Relaxed structures from a DFT study of Se on Zr's site in free-standing monolayer 1T-ZrSe2

They can include metastable forms and reference structures, such as a clean host or a free molecule. Learned potentials proposed many of the starting structures, and made any amorphous part.

A slab (Se73Zr35), relaxed in HSE06:
108
Lattice="22.7534 0 0 -11.3767 19.705 0 0 0 19" pbc="T T F"
Se 1.925 1.112 7.837
Se 20.826 1.113 7.836
Se 0 4.435 7.842
Se -7.536 17.488 7.842
Se 7.537 17.488 7.843
Se 11.376 17.481 7.837
Se 5.795 1.136 7.894
Se 16.959 1.136 7.893
Se 3.881 4.45 7.893
Se 18.873 4.451 7.894
Se 9.464 14.12 7.893
Se 13.291 14.119 7.894
Se 9.502 1.102 8.024
Se 13.252 1.102 8.024
Se 7.633 4.407 7.998
Se 11.377 4.391 8.037
Se 15.12 4.408 7.998
Se -1.914 7.689 7.993
Se 1.913 7.688 7.992
Se 5.705 7.678 8.024
Se 9.491 7.658 8.037
Se 13.263 7.658 8.038
Se 17.049 7.678 8.025
Se -3.792 10.948 8.036
Se 3.792 10.948 8.036
Se 7.58 10.926 8.023
Se 11.377 10.892 7.998
Se 15.174 10.926 8.025
Se 0 10.956 8.037
Se -5.676 14.203 7.992
Se -1.889 14.228 8.037
Se 1.889 14.228 8.037
Se 5.675 14.204 7.992
Se -3.762 17.519 7.992
Se 0 17.516 8.036
Se 3.762 17.518 7.992
Zr 3.816 0.062 9.283
Zr 18.941 0.062 9.283
Zr 1.96 3.273 9.283
Zr 20.794 3.272 9.282
Zr 9.523 16.372 9.283
Zr 13.231 16.372 9.283
Zr 5.716 3.301 9.51
Zr 17.038 3.3 9.508
Zr -0.001 6.539 9.503
Zr 11.377 13.106 9.509
Zr -5.713 16.435 9.503
Zr 5.713 16.435 9.503
Zr 11.378 -0.001 9.592
Zr 9.488 3.283 9.593
Zr 13.266 3.284 9.592
Zr -3.784 6.573 9.564
Zr 3.783 6.573 9.562
Zr 7.588 6.576 9.592
Zr 11.377 6.569 9.618
Zr 15.167 6.575 9.593
Zr -1.891 9.848 9.591
Zr 1.89 9.848 9.591
Zr 9.477 9.847 9.592
Zr 13.277 9.847 9.593
Zr -5.687 9.853 9.593
Zr 5.687 9.854 9.591
Zr -7.576 13.142 9.564
Zr -3.793 13.144 9.591
Zr 0 13.137 9.615
Zr 3.793 13.144 9.591
Zr 7.576 13.142 9.562
Zr -1.903 16.418 9.591
Zr 1.903 16.419 9.591
Zr -3.791 19.695 9.564
Zr 3.794 19.696 9.563
Se 0.002 0 9.724
Se 0 2.135 10.926
Se 18.991 2.173 10.95
Se -9.528 18.638 10.926
Se 9.529 18.639 10.926
Se 3.762 2.172 10.95
Se -1.877 5.374 11.025
Se 1.877 5.375 11.025
Se -7.661 15.393 11.025
Se 7.661 15.392 11.025
Se 11.377 15.361 10.951
Se -5.784 18.644 11.025
Se 5.784 18.644 11.025
Se 7.557 2.19 11.114
Se 15.197 2.191 11.114
Se 5.675 5.45 11.114
Se 17.078 5.449 11.114
Se -3.788 8.737 11.146
Se 0 8.711 11.119
Se 3.788 8.736 11.145
Se -5.705 12.057 11.146
Se 5.706 12.057 11.145
Se 9.495 12.066 11.113
Se 13.258 12.066 11.114
Se -3.834 15.35 11.119
Se 3.833 15.35 11.119
Se -1.917 18.617 11.146
Se 1.918 18.618 11.146
Se 11.377 2.19 11.16
Se 9.474 5.47 11.164
Se 13.28 5.47 11.164
Se 7.584 8.759 11.16
Se 11.376 8.766 11.164
Se 15.169 8.758 11.16
Se -1.905 12.038 11.159
Se 1.905 12.037 11.159
Se 0 15.336 11.159

A slab (Se73Zr35, charge -1, net moment 1 μB), relaxed in r2SCAN+rVV10:
108
Lattice="22.7573 0 0 -11.3786 19.7084 0 0 0 19" pbc="T T F"
Se 7.599 4.387 7.746
Se 13.287 7.671 7.748
Se 17.08 7.651 7.743
Se 0.006 10.947 7.745
Se -3.79 10.95 7.732
Se 15.166 10.965 7.742
Se -1.895 14.241 7.745
Se 5.7 1.1 7.765
Se 9.495 1.094 7.755
Se 13.303 1.085 7.789
Se 2.013 1.164 7.783
Se 19.005 4.31 7.834
Se -0.019 4.358 7.83
Se 3.802 4.387 7.765
Se 11.4 4.378 7.752
Se 15.21 4.35 7.791
Se -1.885 7.649 7.756
Se 1.898 7.659 7.76
Se 5.694 7.676 7.755
Se 9.492 7.683 7.752
Se 3.797 10.96 7.768
Se 7.591 10.978 7.788
Se 11.372 10.996 7.79
Se 1.909 14.241 7.78
Se -5.697 14.251 7.754
Se 5.695 14.262 7.841
Se 13.234 14.303 7.831
Se -7.614 17.513 7.828
Se -3.797 17.523 7.759
Se 0.012 17.517 7.768
Se 3.82 17.51 7.841
Se 17.148 1.034 7.923
Se 20.779 1.043 7.903
Se 9.469 14.333 7.922
Se 11.292 17.474 7.901
Se 7.615 17.535 8.028
Se 11.24 19.625 9.032
Zr 7.561 0.011 9.327
Zr 11.367 0.004 9.335
Zr 5.689 3.285 9.311
Zr 9.485 3.285 9.307
Zr 13.287 3.286 9.334
Zr 3.789 6.543 9.328
Zr 18.973 6.546 9.309
Zr 0.017 6.564 9.342
Zr 7.587 6.573 9.307
Zr 11.384 6.572 9.305
Zr 15.183 6.564 9.312
Zr -1.899 9.847 9.303
Zr 1.898 9.845 9.323
Zr 5.686 9.841 9.334
Zr -5.686 9.855 9.299
Zr 9.49 9.863 9.332
Zr 13.275 9.868 9.311
Zr -3.801 13.141 9.302
Zr -0.007 13.135 9.307
Zr 15.156 13.157 9.307
Zr -5.686 16.442 9.34
Zr -1.904 16.43 9.322
Zr 3.781 0.011 9.395
Zr 15.169 0.01 9.392
Zr 1.899 3.271 9.397
Zr 17.101 3.264 9.401
Zr 3.786 13.123 9.362
Zr 7.592 13.13 9.39
Zr 11.376 13.179 9.401
Zr 1.879 16.426 9.362
Zr -1.825 3.291 9.523
Zr 5.65 16.402 9.457
Zr -9.44 16.481 9.52
Zr 9.411 16.446 9.709
Zr 7.571 19.638 9.71
Se 0.039 2.192 10.915
Se 3.846 2.219 10.941
Se 7.604 2.202 10.884
Se 11.376 2.199 10.889
Se 15.149 2.204 10.943
Se 1.916 5.523 10.929
Se 5.709 5.484 10.884
Se 9.494 5.482 10.871
Se 13.281 5.488 10.881
Se 17.072 5.506 10.908
Se -1.894 5.55 10.95
Se -3.797 8.767 10.864
Se -0.006 8.78 10.887
Se 3.792 8.765 10.888
Se 7.592 8.752 10.889
Se 11.393 8.758 10.881
Se 15.18 8.764 10.867
Se -5.685 12.038 10.863
Se -1.904 12.04 10.867
Se 1.869 12.034 10.895
Se 5.667 12.014 10.923
Se 9.483 12.017 10.942
Se 13.305 12.032 10.906
Se -7.52 15.293 10.947
Se -3.779 15.314 10.886
Se -0.023 15.311 10.895
Se -9.462 18.646 10.912
Se -5.639 18.606 10.926
Se -1.893 18.61 10.887
Se 1.859 18.609 10.924
Se 3.732 15.293 10.965
Se 18.955 2.25 11.06
Se 7.484 15.234 11.07
Se 11.426 15.29 11.058
Se 5.557 18.573 11.07
Se 9.317 18.518 11.268

A slab (Se73Zr35, charge -1, net moment 1 μB), relaxed in r2SCAN+rVV10:
108
Lattice="22.7573 0 0 -11.3786 19.7084 0 0 0 19" pbc="T T F"
Se 0.001 0 7.697
Se 2.147 1.239 7.986
Se 20.612 1.241 7.981
Se 11.384 17.229 7.985
Se 5.647 1.077 8.134
Se 9.475 1.093 8.074
Se 13.282 1.093 8.072
Se 17.11 1.077 8.129
Se 3.758 4.352 8.133
Se 7.568 4.369 8.088
Se 11.379 4.374 8.069
Se 15.19 4.369 8.085
Se 19.002 4.352 8.13
Se -1.888 7.657 8.087
Se 1.89 7.657 8.087
Se 5.685 7.658 8.074
Se 9.478 7.666 8.069
Se 13.28 7.666 8.069
Se 17.074 7.659 8.073
Se -3.792 10.949 8.07
Se 0.001 10.944 8.07
Se 3.793 10.948 8.069
Se 7.588 10.955 8.073
Se 11.38 10.97 8.087
Se 15.17 10.956 8.074
Se -5.692 14.244 8.089
Se -1.901 14.236 8.071
Se 1.901 14.236 8.069
Se 5.693 14.243 8.085
Se 9.489 14.276 8.13
Se 13.269 14.281 8.134
Se -3.803 17.516 8.089
Se 0 17.518 8.07
Se 3.803 17.515 8.085
Se 0.002 4.361 8.171
Se -7.601 17.527 8.175
Se 7.604 17.527 8.167
Zr 7.567 0.013 9.642
Zr 11.379 0.002 9.64
Zr 15.191 0.012 9.638
Zr 9.473 3.284 9.634
Zr 13.286 3.283 9.633
Zr 3.795 6.546 9.641
Zr 18.963 6.547 9.639
Zr 7.581 6.561 9.634
Zr 11.379 6.569 9.621
Zr 15.178 6.56 9.633
Zr -5.691 9.853 9.64
Zr -1.903 9.854 9.641
Zr 1.904 9.852 9.641
Zr 5.692 9.853 9.64
Zr 9.486 9.862 9.633
Zr 13.272 9.862 9.634
Zr -3.798 13.135 9.642
Zr 0.001 13.139 9.621
Zr 3.799 13.134 9.64
Zr 7.607 13.149 9.639
Zr 15.152 13.149 9.641
Zr -1.896 16.43 9.642
Zr 1.894 16.43 9.639
Zr 5.656 3.265 9.667
Zr 17.103 3.265 9.663
Zr 0 6.581 9.669
Zr 11.378 13.176 9.666
Zr -5.681 16.42 9.672
Zr 5.68 16.418 9.666
Zr -1.82 3.281 9.837
Zr 1.822 3.283 9.839
Zr -9.448 16.488 9.843
Zr 9.447 16.49 9.834
Zr -7.627 19.645 9.841
Zr 7.627 19.645 9.834
Se 0.001 2.132 11.2
Se 7.599 2.189 11.217
Se 11.38 2.192 11.197
Se 15.161 2.189 11.214
Se 5.696 5.486 11.217
Se 9.487 5.476 11.196
Se 13.273 5.476 11.195
Se 17.063 5.484 11.215
Se -3.797 8.767 11.2
Se 0.001 8.784 11.217
Se 3.798 8.768 11.201
Se 7.589 8.758 11.197
Se 11.379 8.754 11.195
Se 15.17 8.757 11.197
Se -5.684 12.036 11.201
Se -1.89 12.047 11.199
Se 1.892 12.048 11.198
Se 5.685 12.036 11.2
Se 9.476 12.033 11.216
Se 13.282 12.033 11.216
Se -3.769 15.315 11.219
Se 0.002 15.322 11.198
Se 3.773 15.316 11.215
Se -9.529 18.641 11.206
Se -1.886 18.613 11.201
Se 1.888 18.613 11.199
Se 9.533 18.642 11.196
Se 3.816 2.203 11.303
Se 18.943 2.201 11.298
Se -1.903 5.539 11.264
Se 1.904 5.54 11.266
Se -7.532 15.289 11.268
Se 7.534 15.29 11.263
Se 11.377 15.302 11.301
Se -5.629 18.587 11.268
Se 5.631 18.587 11.262

A slab (Se73Zr35, charge -1, net moment 1 μB), relaxed in r2SCAN+rVV10:
108
Lattice="22.7573 0 0 -11.3786 19.7084 0 0 0 19" pbc="T T F"
Se 5.688 1.097 7.921
Se 9.481 1.093 7.929
Se 13.275 1.093 7.932
Se 17.066 1.098 7.922
Se -0.002 4.399 7.939
Se 3.795 4.381 7.918
Se 7.588 4.383 7.928
Se 11.378 4.381 7.919
Se 15.167 4.383 7.929
Se 18.962 4.379 7.92
Se -1.895 7.668 7.936
Se 1.894 7.668 7.938
Se 5.685 7.667 7.925
Se 9.479 7.667 7.924
Se 13.275 7.665 7.922
Se 17.07 7.667 7.928
Se 11.377 10.948 7.926
Se -3.791 10.953 7.935
Se 0.001 10.952 7.928
Se 3.789 10.953 7.937
Se 7.583 10.953 7.922
Se 15.172 10.953 7.922
Se -5.688 14.233 7.934
Se -1.897 14.234 7.935
Se 1.896 14.233 7.933
Se 5.685 14.234 7.938
Se 9.483 14.233 7.919
Se 13.272 14.236 7.92
Se -7.572 17.511 7.937
Se -3.791 17.519 7.932
Se -0.001 17.518 7.936
Se 3.79 17.519 7.933
Se 7.569 17.511 7.938
Se 1.863 1.078 7.984
Se 20.894 1.078 7.987
Se 11.377 17.557 7.985
Zr 3.816 0 9.5
Zr 7.591 0.002 9.497
Zr 11.378 0 9.498
Zr 15.165 -0.001 9.501
Zr 18.937 0.002 9.499
Zr -1.91 3.308 9.505
Zr 1.906 3.305 9.501
Zr 5.69 3.288 9.496
Zr 9.483 3.292 9.493
Zr 13.271 3.29 9.494
Zr 17.063 3.29 9.499
Zr -3.793 6.578 9.498
Zr 0.002 6.573 9.504
Zr 3.794 6.575 9.499
Zr 7.586 6.572 9.492
Zr 11.377 6.572 9.49
Zr 15.167 6.572 9.493
Zr -5.689 9.854 9.495
Zr -1.893 9.857 9.502
Zr 1.896 9.856 9.504
Zr 5.689 9.853 9.497
Zr 9.482 9.852 9.491
Zr 13.271 9.852 9.491
Zr -3.789 13.137 9.5
Zr 0.001 13.136 9.504
Zr 3.791 13.136 9.503
Zr 7.583 13.131 9.497
Zr 11.377 13.135 9.495
Zr 15.173 13.132 9.495
Zr -9.469 16.399 9.503
Zr -5.686 16.421 9.497
Zr -1.894 16.418 9.501
Zr 1.894 16.417 9.502
Zr 5.684 16.419 9.5
Zr 9.465 16.4 9.503
Se 11.376 19.704 9.497
Se 0.001 2.155 11.019
Se -9.516 18.631 11.014
Se 9.516 18.631 11.015
Se 3.81 2.197 11.062
Se 7.589 2.19 11.063
Se 11.379 2.191 11.059
Se 15.168 2.19 11.064
Se 18.948 2.197 11.064
Se -1.896 5.478 11.079
Se 1.896 5.478 11.081
Se 5.693 5.475 11.058
Se 9.482 5.476 11.062
Se 13.275 5.476 11.058
Se 17.065 5.477 11.06
Se -3.795 8.757 11.07
Se 0 8.763 11.069
Se 3.796 8.757 11.074
Se 7.59 8.755 11.058
Se 11.378 8.757 11.066
Se 15.17 8.756 11.057
Se -5.692 12.041 11.064
Se -1.897 12.043 11.071
Se 1.898 12.042 11.07
Se 5.693 12.041 11.07
Se 9.483 12.04 11.058
Se 13.275 12.04 11.059
Se -7.58 15.326 11.079
Se -3.788 15.325 11.066
Se 0 15.327 11.076
Se 3.789 15.325 11.068
Se 7.58 15.327 11.082
Se 11.379 15.308 11.063
Se -5.687 18.61 11.076
Se -1.896 18.616 11.064
Se 1.896 18.615 11.067
Se 5.688 18.611 11.077

A slab (Se73Zr35, charge -2), relaxed in r2SCAN+rVV10:
108
Lattice="22.7573 0 0 -11.3786 19.7084 0 0 0 19" pbc="T T F"
Se 2.046 1.173 7.517
Se 20.637 1.181 7.502
Se 5.732 1.084 7.598
Se 9.513 1.077 7.649
Se 18.966 4.343 7.632
Se -0.04 4.404 7.577
Se 3.837 4.426 7.555
Se 7.623 4.385 7.596
Se 11.414 4.368 7.634
Se -1.896 7.683 7.58
Se 1.908 7.687 7.59
Se 5.704 7.684 7.618
Se 9.502 7.679 7.632
Se 13.285 7.668 7.632
Se 17.052 7.672 7.595
Se -3.807 10.973 7.599
Se 0.008 10.973 7.614
Se 15.146 10.976 7.624
Se -5.711 14.259 7.642
Se -1.899 14.255 7.641
Se 13.325 1.06 7.699
Se 15.212 4.34 7.661
Se 3.799 10.973 7.651
Se 7.588 10.962 7.68
Se 11.367 10.99 7.687
Se 1.911 14.254 7.688
Se 13.2 14.314 7.732
Se -7.652 17.47 7.688
Se -3.801 17.514 7.651
Se 0.021 17.512 7.683
Se 17.172 1.004 7.812
Se 5.69 14.262 7.752
Se 11.18 17.371 7.798
Se 3.837 17.5 7.761
Se 9.458 14.302 7.851
Se 7.642 17.473 7.932
Se 10.694 19.541 8.839
Zr 1.878 3.215 9.067
Zr 5.672 3.27 9.117
Zr 0.036 6.58 9.147
Zr 18.966 6.557 9.123
Zr -1.907 9.859 9.149
Zr 3.678 0.03 9.151
Zr 7.542 0.009 9.209
Zr 11.393 0.002 9.242
Zr 17.127 3.235 9.245
Zr 9.486 3.271 9.176
Zr 13.305 3.265 9.21
Zr 3.785 6.535 9.168
Zr 7.582 6.563 9.164
Zr 11.387 6.561 9.188
Zr 15.185 6.556 9.186
Zr 5.689 9.845 9.216
Zr -5.696 9.867 9.167
Zr 1.903 9.859 9.189
Zr 9.483 9.858 9.224
Zr 13.266 9.872 9.203
Zr -0.009 13.145 9.201
Zr -3.817 13.159 9.188
Zr 15.13 13.178 9.187
Zr -1.907 16.442 9.23
Zr -5.716 16.47 9.233
Zr -1.811 3.334 9.294
Zr 3.799 13.135 9.266
Zr 7.594 13.144 9.289
Zr 11.352 13.182 9.312
Zr 1.897 16.433 9.287
Zr 3.874 19.704 9.317
Zr 5.679 16.432 9.404
Zr -9.487 16.526 9.439
Zr 7.855 19.635 9.508
Zr 9.425 16.489 9.728
Se 0.017 2.231 10.671
Se 3.793 2.233 10.709
Se 7.577 2.217 10.738
Se 1.899 5.479 10.701
Se 5.695 5.464 10.72
Se 9.487 5.472 10.741
Se 17.099 5.499 10.749
Se -1.892 5.561 10.74
Se 3.777 8.744 10.746
Se -3.797 8.766 10.708
Se -0.017 8.764 10.723
Se 15.188 8.755 10.742
Se -5.697 12.041 10.739
Se -1.917 12.034 10.739
Se 11.382 2.208 10.778
Se 15.19 2.222 10.828
Se 13.291 5.48 10.759
Se 7.584 8.729 10.768
Se 11.392 8.742 10.77
Se 1.858 12.019 10.781
Se 5.649 11.984 10.822
Se 13.31 12.02 10.8
Se -7.538 15.302 10.83
Se -3.801 15.322 10.774
Se -0.032 15.31 10.8
Se -5.695 18.643 10.766
Se -1.903 18.621 10.782
Se 1.878 18.616 10.837
Se -9.5 18.688 10.751
Se 19.035 2.239 10.864
Se 9.477 11.99 10.85
Se 3.727 15.282 10.883
Se 5.659 18.601 10.932
Se 7.448 15.169 10.997
Se 11.446 15.264 10.999
Se 9.021 18.278 11.498

A slab (Se73Zr35, charge -2), relaxed in r2SCAN+rVV10:
108
Lattice="22.7573 0 0 -11.3786 19.7084 0 0 0 19" pbc="T T F"
Se 5.735 1.096 7.543
Se 2.029 1.174 7.493
Se 9.505 1.089 7.595
Se 13.299 1.08 7.645
Se 20.628 1.073 7.628
Se 15.208 4.348 7.645
Se -0.062 4.369 7.612
Se 3.811 4.419 7.551
Se 7.611 4.398 7.563
Se 11.405 4.382 7.599
Se 17.066 7.647 7.587
Se -1.893 7.652 7.588
Se 1.894 7.669 7.593
Se 5.692 7.691 7.603
Se 9.494 7.692 7.601
Se 13.284 7.671 7.607
Se -3.795 10.943 7.573
Se 0.009 10.949 7.596
Se 15.159 10.95 7.583
Se 3.797 10.968 7.631
Se 11.368 11 7.644
Se -5.692 14.238 7.578
Se -1.888 14.238 7.591
Se 1.913 14.241 7.645
Se 13.224 14.281 7.644
Se 11.271 17.311 7.577
Se -7.615 17.472 7.594
Se -3.786 17.515 7.582
Se 0.018 17.512 7.623
Se 18.986 4.301 7.659
Se 7.584 10.987 7.653
Se 5.692 14.268 7.706
Se 3.821 17.503 7.702
Se 17.146 1.027 7.792
Se 9.461 14.348 7.791
Se 7.602 17.541 7.874
Se 10.793 19.329 8.792
Zr 3.698 0.021 9.079
Zr 1.862 3.186 9.093
Zr 5.665 3.273 9.084
Zr 9.478 3.278 9.134
Zr 18.97 6.531 9.133
Zr 7.577 6.573 9.137
Zr -1.899 9.837 9.142
Zr -5.69 9.852 9.145
Zr -3.805 13.141 9.136
Zr 15.146 13.159 9.124
Zr 7.546 0.01 9.151
Zr 11.382 0.002 9.187
Zr 15.216 0 9.247
Zr 13.289 3.274 9.18
Zr 0.03 6.547 9.166
Zr 3.78 6.529 9.16
Zr 11.38 6.573 9.158
Zr 15.182 6.552 9.17
Zr 1.905 9.846 9.178
Zr 5.693 9.86 9.195
Zr 9.48 9.879 9.182
Zr 13.266 9.874 9.17
Zr -0.005 13.135 9.164
Zr 3.801 13.137 9.234
Zr 11.354 13.208 9.244
Zr -1.897 16.434 9.17
Zr 1.898 16.432 9.228
Zr -5.685 16.459 9.151
Zr 17.107 3.23 9.252
Zr 7.612 13.189 9.258
Zr 5.689 16.421 9.344
Zr -9.433 16.492 9.326
Zr -1.815 3.276 9.35
Zr 9.501 16.645 9.564
Zr 7.743 19.613 9.599
Se 0.029 2.16 10.683
Se 3.812 2.194 10.681
Se 7.577 2.207 10.693
Se 11.364 2.203 10.734
Se 1.909 5.464 10.709
Se 5.701 5.457 10.698
Se 9.482 5.475 10.708
Se 13.275 5.484 10.734
Se 17.079 5.504 10.75
Se 3.788 8.749 10.732
Se 7.593 8.744 10.739
Se -3.798 8.757 10.7
Se -0.013 8.759 10.721
Se 11.386 8.759 10.735
Se 15.179 8.766 10.718
Se -5.692 12.041 10.695
Se -1.915 12.034 10.707
Se 13.306 12.046 10.744
Se -3.799 15.317 10.712
Se -0.035 15.311 10.748
Se -9.483 18.641 10.671
Se -5.69 18.625 10.697
Se -1.91 18.613 10.724
Se 15.15 2.208 10.8
Se -1.895 5.539 10.764
Se 1.863 12.025 10.753
Se 5.67 12.016 10.788
Se 9.495 12.027 10.801
Se -7.524 15.297 10.75
Se 3.727 15.293 10.833
Se 1.853 18.612 10.781
Se 18.983 2.251 10.906
Se 7.517 15.262 10.904
Se 11.443 15.334 10.886
Se 5.565 18.585 10.913
Se 8.937 18.312 11.507

A slab (Se73Zr35, charge -2), relaxed in r2SCAN+rVV10:
108
Lattice="22.7573 0 0 -11.3786 19.7084 0 0 0 19" pbc="T T F"
Se 2.211 1.267 7.815
Se 20.548 1.266 7.815
Se 11.379 17.172 7.817
Se 5.702 1.09 8.025
Se 9.489 1.091 8.021
Se 13.271 1.091 8.021
Se 17.058 1.089 8.027
Se 0.001 4.378 8.027
Se 3.797 4.388 8.021
Se 7.589 4.379 8.015
Se 11.38 4.377 8.012
Se 15.172 4.378 8.016
Se 18.963 4.387 8.023
Se -1.892 7.67 8.022
Se 1.895 7.67 8.021
Se 5.691 7.67 8.015
Se 9.482 7.665 8.009
Se 13.278 7.665 8.01
Se 17.069 7.67 8.016
Se 0.001 10.949 8.032
Se 7.582 10.947 8.016
Se 15.177 10.947 8.016
Se -3.788 10.952 8.027
Se 3.79 10.952 8.026
Se 11.38 10.951 8.014
Se -5.681 14.234 8.025
Se -1.896 14.235 8.035
Se 1.897 14.235 8.035
Se 5.683 14.235 8.025
Se 9.476 14.232 8.025
Se 13.283 14.233 8.025
Se -7.582 17.517 8.034
Se -3.787 17.513 8.028
Se 0.001 17.514 8.032
Se 3.789 17.512 8.028
Se 7.585 17.517 8.036
Se 11.378 19.706 7.965
Zr 7.553 0.011 9.583
Zr 11.379 0.001 9.596
Zr 15.205 0.011 9.582
Zr 5.652 3.262 9.568
Zr 9.472 3.28 9.574
Zr 13.287 3.28 9.573
Zr 17.106 3.263 9.569
Zr 3.786 6.533 9.575
Zr 18.973 6.534 9.575
Zr 0.001 6.551 9.586
Zr 7.577 6.562 9.57
Zr 11.38 6.57 9.567
Zr 15.182 6.562 9.571
Zr -1.901 9.845 9.598
Zr 1.903 9.844 9.597
Zr -5.69 9.853 9.59
Zr 5.692 9.853 9.59
Zr 9.484 9.866 9.569
Zr 13.275 9.868 9.57
Zr -3.803 13.14 9.6
Zr 0.001 13.138 9.593
Zr 3.805 13.138 9.6
Zr 7.613 13.163 9.577
Zr 11.379 13.185 9.568
Zr 15.147 13.164 9.577
Zr -5.705 16.435 9.593
Zr -1.902 16.433 9.603
Zr 1.901 16.433 9.603
Zr 5.703 16.432 9.594
Zr -1.823 3.233 9.659
Zr 1.825 3.233 9.656
Zr -9.488 16.512 9.667
Zr 9.486 16.513 9.668
Zr -7.664 19.672 9.663
Zr 7.664 19.671 9.667
Se 0.003 2.148 11.081
Se 7.589 2.197 11.147
Se 11.38 2.199 11.146
Se 15.17 2.196 11.148
Se 5.696 5.475 11.143
Se 9.485 5.477 11.137
Se 13.274 5.477 11.137
Se 17.063 5.474 11.144
Se -3.798 8.757 11.147
Se 3.8 8.758 11.147
Se 7.594 8.756 11.141
Se 11.379 8.758 11.135
Se 15.166 8.756 11.142
Se -5.693 12.039 11.149
Se 5.695 12.038 11.148
Se 9.487 12.039 11.144
Se 13.272 12.039 11.144
Se -9.514 18.634 11.088
Se 9.517 18.632 11.09
Se 3.809 2.199 11.183
Se 18.952 2.199 11.184
Se -1.899 5.495 11.155
Se 1.902 5.495 11.155
Se 0.002 8.758 11.156
Se -1.894 12.042 11.159
Se 1.896 12.042 11.158
Se -7.567 15.313 11.161
Se -3.79 15.326 11.162
Se 0.001 15.325 11.162
Se 3.793 15.326 11.163
Se 7.569 15.312 11.162
Se 11.38 15.312 11.185
Se -5.666 18.605 11.163
Se -1.893 18.618 11.154
Se 1.895 18.619 11.154
Se 5.668 18.605 11.163

A slab (Se73Zr35, charge -2, net moment 2 μB), relaxed in r2SCAN+rVV10:
108
Lattice="22.7573 0 0 -11.3786 19.7084 0 0 0 19" pbc="T T F"
Se 5.708 1.098 7.749
Se 2.018 1.165 7.741
Se 3.805 4.395 7.745
Se 7.601 4.39 7.744
Se 1.89 7.663 7.748
Se 17.069 7.651 7.734
Se -0.004 10.948 7.74
Se -3.797 10.951 7.735
Se 15.157 10.963 7.74
Se -1.904 14.237 7.744
Se 9.492 1.091 7.759
Se 13.294 1.081 7.79
Se 15.199 4.348 7.79
Se 18.988 4.311 7.817
Se -0.03 4.364 7.804
Se 11.394 4.378 7.752
Se -1.894 7.65 7.75
Se 5.692 7.679 7.756
Se 9.487 7.683 7.753
Se 13.28 7.671 7.753
Se 3.792 10.962 7.773
Se 7.583 10.977 7.792
Se 11.364 10.994 7.796
Se -5.704 14.248 7.76
Se 1.901 14.239 7.789
Se 5.684 14.258 7.845
Se 13.227 14.291 7.826
Se -7.614 17.502 7.812
Se -3.801 17.516 7.758
Se 0.007 17.514 7.776
Se 3.808 17.504 7.844
Se 17.132 1.027 7.919
Se 20.762 1.039 7.884
Se 9.456 14.325 7.924
Se 11.28 17.463 7.888
Se 7.6 17.527 8.024
Se 11.222 19.622 9.021
Zr 7.56 0.004 9.328
Zr 11.36 -0.001 9.343
Zr 5.686 3.285 9.3
Zr 9.482 3.283 9.313
Zr 13.279 3.287 9.338
Zr 3.781 6.548 9.32
Zr 0.006 6.565 9.33
Zr 7.583 6.573 9.312
Zr 11.38 6.572 9.313
Zr 15.177 6.563 9.314
Zr 18.962 6.551 9.306
Zr -1.912 9.847 9.303
Zr 1.884 9.847 9.321
Zr 5.677 9.841 9.34
Zr 9.484 9.86 9.342
Zr 13.271 9.865 9.319
Zr 17.06 9.853 9.303
Zr -3.81 13.134 9.309
Zr -0.019 13.131 9.315
Zr 15.152 13.151 9.316
Zr -5.692 16.436 9.342
Zr -1.912 16.42 9.329
Zr 3.774 0.01 9.358
Zr 15.157 0.008 9.397
Zr 1.893 3.267 9.354
Zr 17.092 3.264 9.395
Zr 3.772 13.117 9.37
Zr 7.583 13.127 9.401
Zr 11.371 13.174 9.403
Zr 1.864 16.421 9.371
Zr -1.838 3.292 9.495
Zr 5.633 16.394 9.463
Zr -9.45 16.476 9.501
Zr 9.399 16.44 9.699
Zr 7.557 19.632 9.697
Se 0.033 2.182 10.878
Se 3.83 2.216 10.912
Se 7.59 2.201 10.884
Se 11.364 2.198 10.896
Se 15.142 2.204 10.949
Se -1.902 5.541 10.941
Se 1.906 5.505 10.907
Se 5.697 5.478 10.881
Se 9.483 5.478 10.876
Se 13.273 5.486 10.894
Se 17.063 5.5 10.905
Se 7.581 8.746 10.895
Se -3.806 8.761 10.873
Se -0.016 8.769 10.883
Se 3.779 8.757 10.89
Se 11.385 8.754 10.896
Se 15.168 8.758 10.873
Se -5.695 12.033 10.878
Se -1.918 12.031 10.874
Se 1.857 12.026 10.909
Se 5.654 12.007 10.933
Se 13.292 12.029 10.913
Se -3.794 15.313 10.892
Se -0.035 15.306 10.911
Se -5.66 18.612 10.916
Se -1.905 18.607 10.897
Se 1.847 18.607 10.933
Se -9.475 18.651 10.883
Se 18.95 2.247 11.045
Se 9.476 12.014 10.954
Se -7.535 15.295 10.95
Se 3.721 15.289 10.975
Se 7.477 15.232 11.077
Se 11.418 15.293 11.051
Se 5.549 18.574 11.075
Se 9.296 18.509 11.266
